Relaxed point defects in HfGeO4 (I41/a)

Each is one defect in a periodic cell, named by the atoms that it adds and removes. Nearby atoms may have rearranged, and its site needn't be the most stable one. Unless it was free, the lattice is the bulk crystal's, which may come from another functional.

One interstitial Cu atom (CuGe16Hf16O64, charge +1), loosely relaxed in r2SCAN:
97
Lattice="-9.7086 0 0 0 -9.7086 0 -4.8543 -4.8543 10.5204" pbc="T T T"
O -1.283 -9.378 0.432
O -6.163 -9.322 0.433
O -8.398 -7.636 0.448
O -1.321 -4.484 0.447
O -3.543 -2.796 0.433
O -8.416 -2.745 0.438
O -3.484 -7.719 0.508
O -6.218 -4.404 0.508
Cu -4.854 -6.047 0.782
Ge -9.702 -8.51 1.3
Hf -2.318 -6.081 1.341
Hf -7.395 -6.04 1.339
Ge -9.72 -3.61 1.289
Hf -7.293 -1.182 1.318
Hf -2.413 -1.227 1.316
Ge -4.837 -8.588 1.353
Ge -4.869 -3.528 1.355
O -3.982 -9.854 2.222
O -8.848 -9.792 2.191
O -10.534 -7.206 2.199
O -5.721 -7.239 2.19
O -8.886 -4.909 2.197
O -3.976 -4.864 2.205
O -10.563 -2.325 2.189
O -5.721 -2.259 2.221
O -6.411 -9.762 3.069
O -1.57 -9.79 3.069
O -8.131 -7.154 3.082
O -3.279 -7.165 3.096
O -1.573 -4.958 3.085
O -6.429 -4.947 3.093
O -8.129 -2.316 3.076
O -3.29 -2.345 3.071
Ge -7.281 -8.473 3.947
Ge -2.421 -8.487 3.948
Ge -7.279 -3.623 3.949
Ge -2.424 -3.639 3.946
Hf -9.706 -10.91 3.95
Hf -4.852 -10.91 3.973
Hf -9.706 -6.055 3.967
Hf -4.853 -6.054 3.992
O -8.587 -9.329 4.807
O -3.723 -9.336 4.83
O -10.833 -7.621 4.819
O -5.973 -7.626 4.822
O -8.583 -4.484 4.816
O -3.728 -4.488 4.827
O -10.829 -2.78 4.81
O -5.972 -2.779 4.828
O -8.582 -11.778 5.692
O -3.728 -11.767 5.709
O -5.975 -10.054 5.705
O -10.83 -10.037 5.687
O -8.585 -6.904 5.695
O -3.749 -6.898 5.727
O -10.827 -5.204 5.697
O -5.963 -5.21 5.722
Ge -12.142 -10.882 6.551
Ge -7.271 -10.931 6.557
Hf -9.725 -8.452 6.55
Hf -4.857 -8.481 6.584
Ge -7.271 -6.076 6.576
Ge -12.144 -6.035 6.573
Hf -9.688 -3.657 6.55
Hf -4.85 -3.629 6.582
O -11.192 -12.114 7.447
O -8.208 -9.683 7.436
O -6.453 -7.407 7.437
O -11.295 -7.33 7.449
O -8.122 -4.778 7.446
O -12.959 -4.702 7.435
O -6.414 -12.217 7.457
O -13.003 -9.604 7.458
O -8.834 -12.316 8.307
O -3.981 -12.21 8.331
O -5.73 -9.617 8.328
O -10.582 -9.504 8.304
O -8.859 -7.37 8.319
O -4.016 -7.354 8.342
O -5.694 -4.763 8.338
O -10.558 -4.738 8.322
Ge -9.729 -10.923 8.9
Hf -7.263 -13.371 9.209
Hf -12.125 -13.333 9.193
Ge -4.855 -10.912 9.188
Hf -7.303 -8.499 9.19
Hf -12.154 -8.45 9.208
Ge -9.709 -6.055 9.179
Ge -4.857 -6.057 9.237
O -11.064 -11.691 9.946
O -8.379 -10.138 9.938
O -6.125 -11.791 10.099
O -13.298 -10.03 10.1
O -11.006 -6.897 10.082
O -6.164 -6.934 10.08
O -13.248 -5.192 10.077
O -8.405 -5.222 10.079

One interstitial Cu atom (CuGe16Hf16O64, charge +3, atomic moments summing to 1.9 μB), loosely relaxed in r2SCAN:
97
Lattice="-9.7086 0 0 0 -9.7086 0 -4.8543 -4.8543 10.5204" pbc="T T T"
O -1.358 -9.363 0.444
O -3.532 -7.657 0.414
O -8.394 -7.647 0.441
O -6.179 -4.479 0.414
O -1.319 -4.489 0.441
O -8.353 -2.774 0.445
O -6.074 -9.345 0.572
O -3.64 -2.789 0.571
Cu -4.857 -1.212 0.679
Ge -9.759 -8.456 1.258
Hf -7.314 -6.061 1.297
Hf -2.399 -6.076 1.297
Ge -9.662 -3.681 1.258
Hf -2.225 -1.297 1.374
Hf -7.487 -1.131 1.375
Ge -4.78 -8.34 1.461
Ge -4.933 -3.796 1.461
O -3.992 -9.891 2.071
O -5.72 -2.244 2.07
O -8.938 -9.74 2.211
O -10.577 -7.19 2.19
O -5.742 -7.089 2.224
O -3.968 -5.044 2.224
O -8.843 -4.946 2.19
O -10.483 -2.396 2.211
O -3.381 -7.361 2.993
O -6.329 -4.774 2.992
O -1.604 -9.857 3.082
O -6.418 -9.766 3.099
O -8.114 -7.148 3.078
O -1.597 -4.988 3.078
O -3.293 -2.368 3.099
O -8.107 -2.278 3.083
Hf -9.71 -6.068 3.948
Hf -9.71 -10.922 3.981
Hf -4.856 -10.923 4.01
Ge -7.289 -8.465 3.964
Ge -2.411 -8.524 3.965
Hf -4.856 -6.067 3.985
Ge -2.422 -3.671 3.963
Ge -7.3 -3.612 3.965
O -8.583 -9.356 4.814
O -3.744 -9.367 4.802
O -10.84 -7.641 4.808
O -5.982 -7.624 4.844
O -8.579 -4.496 4.807
O -3.729 -4.513 4.844
O -10.837 -2.78 4.814
O -5.968 -2.77 4.802
O -8.578 -11.783 5.677
O -3.757 -11.766 5.726
O -10.845 -10.062 5.677
O -5.956 -10.08 5.727
O -8.584 -6.959 5.672
O -3.702 -6.943 5.676
O -10.838 -5.177 5.672
O -6.011 -5.194 5.676
Hf -9.663 -8.555 6.539
Ge -7.267 -6.12 6.531
Ge -12.154 -6.017 6.53
Hf -9.757 -3.582 6.539
Ge -7.265 -10.957 6.563
Ge -12.157 -10.89 6.563
Hf -4.848 -8.499 6.578
Hf -4.866 -3.639 6.578
O -6.479 -12.302 7.434
O -11.309 -12.175 7.439
O -8.113 -9.671 7.439
O -12.944 -9.544 7.434
O -6.384 -7.365 7.458
O -11.127 -7.188 7.46
O -8.295 -4.949 7.46
O -13.038 -4.773 7.457
O -8.865 -12.238 8.318
O -4.023 -12.219 8.327
O -10.557 -9.608 8.317
O -5.691 -9.626 8.327
O -8.802 -7.529 8.272
O -3.951 -7.358 8.328
O -5.762 -4.78 8.328
O -10.62 -4.607 8.272
Ge -9.711 -6.068 8.641
Hf -7.323 -13.361 9.193
Hf -12.166 -13.299 9.176
Ge -9.711 -10.922 9.189
Ge -4.857 -10.922 9.213
Hf -12.098 -8.485 9.193
Hf -7.256 -8.546 9.177
Ge -4.857 -6.069 9.165
O -10.91 -6.809 9.905
O -8.511 -5.326 9.905
O -11.018 -11.777 10.081
O -6.144 -11.807 10.082
O -8.403 -10.069 10.081
O -13.278 -10.038 10.083
O -6.131 -6.95 10.098
O -13.29 -5.188 10.098

One interstitial Cu atom (CuGe16Hf16O64, charge -1), loosely relaxed in r2SCAN:
97
Lattice="-9.7086 0 0 0 -9.7086 0 -4.8543 -4.8543 10.5204" pbc="T T T"
O -3.388 -2.627 0.339
O -6.143 -9.335 0.423
O -1.303 -9.33 0.432
O -8.397 -7.681 0.417
O -6.547 -4.551 0.362
O -8.439 -2.729 0.431
O -3.535 -7.651 0.457
O -1.363 -4.489 0.481
Cu -4.911 -5.601 0.926
Ge -9.691 -8.517 1.293
Ge -4.839 -8.527 1.344
Hf -7.432 -6.059 1.28
Ge -9.721 -3.632 1.271
Hf -7.315 -1.156 1.315
Hf -2.37 -1.185 1.289
Hf -2.322 -6.13 1.4
Ge -4.798 -3.36 1.393
O -5.681 -7.14 2.115
O -8.883 -9.816 2.188
O -3.962 -9.817 2.188
O -10.489 -7.214 2.205
O -8.858 -4.899 2.203
O -10.572 -2.351 2.19
O -5.77 -2.021 2.247
O -3.694 -5.101 2.48
O -3.332 -2.362 3.041
O -1.555 -9.837 3.105
O -6.42 -9.634 3.064
O -3.254 -7.336 3.09
O -8.127 -7.165 3.099
O -11.154 -4.965 3.139
O -6.397 -4.965 3.1
O -8.137 -2.328 3.085
Hf -9.714 -10.957 3.949
Hf -4.897 -10.868 3.946
Ge -2.451 -3.684 3.875
Ge -7.265 -3.649 3.917
Ge -2.39 -8.56 4.012
Ge -7.296 -8.439 4.021
Hf -9.668 -6.072 3.982
Hf -4.77 -6.058 3.973
O -8.607 -9.352 4.819
O -10.798 -7.65 4.834
O -5.951 -7.611 4.849
O -8.562 -4.491 4.825
O -10.867 -2.803 4.787
O -5.981 -2.777 4.809
O -3.728 -9.363 4.869
O -3.689 -4.478 4.898
O -8.609 -11.775 5.7
O -3.773 -11.755 5.697
O -10.857 -10.059 5.696
O -6.014 -10.038 5.677
O -8.537 -6.939 5.699
O -3.705 -6.92 5.708
O -10.788 -5.248 5.738
O -5.935 -5.204 5.722
Hf -9.71 -3.657 6.545
Ge -12.163 -10.924 6.551
Ge -7.3 -10.908 6.552
Hf -9.724 -8.48 6.576
Hf -4.858 -8.482 6.582
Ge -12.121 -6.07 6.597
Ge -7.254 -6.05 6.57
Hf -4.84 -3.629 6.565
O -11.274 -12.224 7.398
O -6.413 -12.18 7.441
O -8.183 -9.631 7.43
O -8.118 -4.747 7.418
O -13.017 -9.647 7.467
O -11.29 -7.387 7.453
O -6.436 -7.362 7.455
O -12.986 -4.768 7.455
O -8.851 -12.269 8.281
O -3.999 -12.241 8.304
O -10.577 -9.584 8.297
O -5.763 -9.6 8.285
O -8.865 -7.355 8.312
O -4.004 -7.366 8.297
O -10.561 -4.774 8.32
O -5.706 -4.74 8.327
Ge -9.71 -10.929 9.046
Ge -4.94 -10.95 9.106
Hf -12.122 -13.351 9.176
Hf -7.287 -13.346 9.194
Hf -12.187 -8.542 9.232
Hf -7.288 -8.443 9.219
Ge -9.713 -6.069 9.221
Ge -4.819 -6.047 9.167
O -11.034 -11.781 9.948
O -8.369 -10.103 9.972
O -8.408 -5.16 10.039
O -6.167 -11.806 10.062
O -13.475 -10.07 10.078
O -11.003 -6.94 10.095
O -6.073 -6.906 10.069
O -13.245 -5.188 10.05

One interstitial Cu atom (CuGe16Hf16O64, atomic moments summing to 0.9 μB), loosely relaxed in r2SCAN:
97
Lattice="-9.7086 0 0 0 -9.7086 0 -4.8543 -4.8543 10.5204" pbc="T T T"
O -1.304 -9.389 0.458
O -6.162 -9.323 0.458
O -8.479 -7.656 0.463
O -3.474 -7.715 0.508
Cu -4.855 -6.061 0.521
O -1.232 -4.455 0.462
O -6.228 -4.401 0.506
O -3.542 -2.79 0.458
O -8.4 -2.726 0.46
Ge -9.746 -8.519 1.345
Hf -7.385 -6.087 1.306
Hf -2.324 -6.028 1.306
Ge -9.671 -3.594 1.344
Ge -4.878 -3.548 1.349
Hf -7.284 -1.174 1.323
Hf -2.423 -1.229 1.322
Ge -4.826 -8.566 1.35
O -8.855 -9.802 2.208
O -3.989 -9.847 2.226
O -10.556 -7.193 2.223
O -5.693 -7.202 2.168
O -8.862 -4.919 2.224
O -4.015 -4.913 2.166
O -10.559 -2.308 2.206
O -5.717 -2.267 2.224
O -6.417 -9.767 3.082
O -1.571 -9.779 3.079
O -8.132 -7.174 3.074
O -3.283 -7.162 3.089
O -6.425 -4.95 3.089
O -1.577 -4.937 3.074
O -8.135 -2.331 3.081
O -3.289 -2.346 3.081
Ge -2.432 -8.476 3.946
Ge -7.275 -3.635 3.946
Hf -9.707 -10.909 3.963
Hf -4.854 -10.91 3.971
Ge -7.291 -8.481 3.957
Hf -9.709 -6.056 3.957
Hf -4.854 -6.057 3.962
Ge -2.416 -3.631 3.96
O -8.593 -9.333 4.823
O -3.737 -9.331 4.821
O -10.843 -7.621 4.827
O -5.981 -7.623 4.814
O -8.573 -4.491 4.827
O -3.728 -4.49 4.814
O -10.82 -2.778 4.819
O -5.969 -2.782 4.821
O -8.579 -11.779 5.692
O -3.72 -11.767 5.704
O -5.987 -10.054 5.706
O -10.839 -10.043 5.692
O -8.588 -6.916 5.677
O -3.755 -6.9 5.716
O -10.831 -5.194 5.676
O -5.956 -5.212 5.714
Ge -12.158 -6.011 6.55
Ge -12.141 -10.889 6.574
Ge -7.273 -10.935 6.571
Hf -4.855 -8.486 6.582
Hf -9.754 -8.44 6.567
Ge -7.26 -6.102 6.55
Hf -9.665 -3.671 6.57
Hf -4.851 -3.627 6.582
O -6.403 -12.226 7.443
O -13.014 -9.598 7.444
O -6.445 -7.421 7.42
O -11.298 -7.269 7.45
O -12.974 -4.694 7.421
O -11.187 -12.125 7.456
O -8.233 -9.706 7.46
O -8.119 -4.845 7.451
O -8.785 -12.414 8.266
O -3.978 -12.194 8.321
O -5.73 -9.628 8.32
O -10.628 -9.409 8.263
O -8.85 -7.384 8.33
O -4.028 -7.358 8.344
O -5.681 -4.757 8.341
O -10.567 -4.732 8.329
Ge -9.691 -10.901 8.808
Hf -7.26 -13.381 9.207
Hf -12.143 -13.323 9.225
Ge -4.853 -10.911 9.205
Hf -7.268 -8.492 9.224
Hf -12.153 -8.443 9.207
Ge -9.708 -6.056 9.163
Ge -4.852 -6.054 9.239
O -11.268 -11.72 10.045
O -8.148 -10.099 10.041
O -6.112 -11.812 10.098
O -13.308 -10.007 10.101
O -10.998 -6.89 10.087
O -6.167 -6.908 10.085
O -13.244 -5.205 10.085
O -8.417 -5.224 10.087

One interstitial Cu atom (CuGe16Hf16O64, charge +2, atomic moments summing to 1 μB), loosely relaxed in r2SCAN:
97
Lattice="-9.7086 0 0 0 -9.7086 0 -4.8543 -4.8543 10.5204" pbc="T T T"
O -1.355 -9.364 0.442
O -3.553 -7.671 0.426
O -8.451 -7.58 0.42
O -1.261 -4.556 0.42
O -6.16 -4.466 0.425
O -8.357 -2.772 0.441
O -6.248 -9.246 0.524
O -3.465 -2.891 0.525
Cu -4.855 -1.214 0.747
Ge -9.753 -8.46 1.257
Hf -2.416 -6.1 1.316
Hf -7.297 -6.038 1.316
Ge -9.668 -3.676 1.256
Hf -2.257 -1.29 1.348
Hf -7.456 -1.139 1.348
Ge -4.887 -8.368 1.352
Ge -4.827 -3.769 1.354
O -4.028 -9.831 2.085
O -5.685 -2.306 2.084
O -8.924 -9.748 2.195
O -10.58 -7.199 2.195
O -5.73 -7.105 2.225
O -3.981 -5.031 2.226
O -8.84 -4.936 2.195
O -10.497 -2.388 2.195
O -3.325 -7.27 3.043
O -6.386 -4.865 3.041
O -1.606 -9.851 3.08
O -6.425 -9.785 3.084
O -8.124 -7.164 3.071
O -1.587 -4.971 3.071
O -8.106 -2.285 3.08
O -3.287 -2.349 3.084
Hf -9.71 -6.068 3.948
Hf -9.709 -10.922 3.968
Hf -4.857 -10.922 3.995
Ge -7.285 -8.474 3.951
Ge -2.412 -8.508 3.953
Hf -4.856 -6.068 3.976
Ge -2.426 -3.662 3.95
Ge -7.298 -3.627 3.952
O -8.581 -9.356 4.809
O -3.743 -9.359 4.794
O -10.829 -7.647 4.815
O -5.981 -7.635 4.838
O -8.591 -4.489 4.814
O -3.73 -4.501 4.838
O -10.839 -2.78 4.808
O -5.969 -2.778 4.795
O -8.59 -11.776 5.681
O -3.754 -11.76 5.719
O -10.833 -10.068 5.681
O -5.959 -10.084 5.72
O -8.579 -6.952 5.678
O -3.715 -6.937 5.698
O -10.843 -5.184 5.677
O -5.998 -5.2 5.698
Hf -9.667 -8.545 6.54
Ge -7.266 -6.114 6.546
Ge -12.156 -6.023 6.546
Hf -9.754 -3.591 6.539
Ge -7.267 -10.958 6.563
Ge -12.155 -10.888 6.563
Hf -4.847 -8.506 6.581
Hf -4.868 -3.631 6.581
O -6.491 -12.313 7.423
O -11.307 -12.176 7.442
O -8.115 -9.67 7.442
O -12.932 -9.532 7.423
O -6.387 -7.373 7.461
O -11.136 -7.201 7.468
O -8.285 -4.935 7.468
O -13.036 -4.764 7.461
O -8.872 -12.25 8.317
O -4.028 -12.204 8.331
O -10.549 -9.596 8.316
O -5.685 -9.642 8.331
O -8.801 -7.516 8.282
O -3.948 -7.354 8.328
O -5.765 -4.782 8.327
O -10.62 -4.622 8.282
Ge -9.71 -6.069 8.713
Hf -7.329 -13.373 9.196
Hf -12.166 -13.296 9.199
Ge -9.711 -10.923 9.171
Hf -12.092 -8.472 9.196
Hf -7.255 -8.549 9.199
Ge -4.857 -6.068 9.163
Ge -4.856 -10.923 9.259
O -10.914 -6.822 9.944
O -8.506 -5.314 9.943
O -11.015 -11.75 10.08
O -6.173 -11.821 10.077
O -8.406 -10.096 10.08
O -13.249 -10.025 10.077
O -6.11 -6.96 10.097
O -13.311 -5.177 10.097
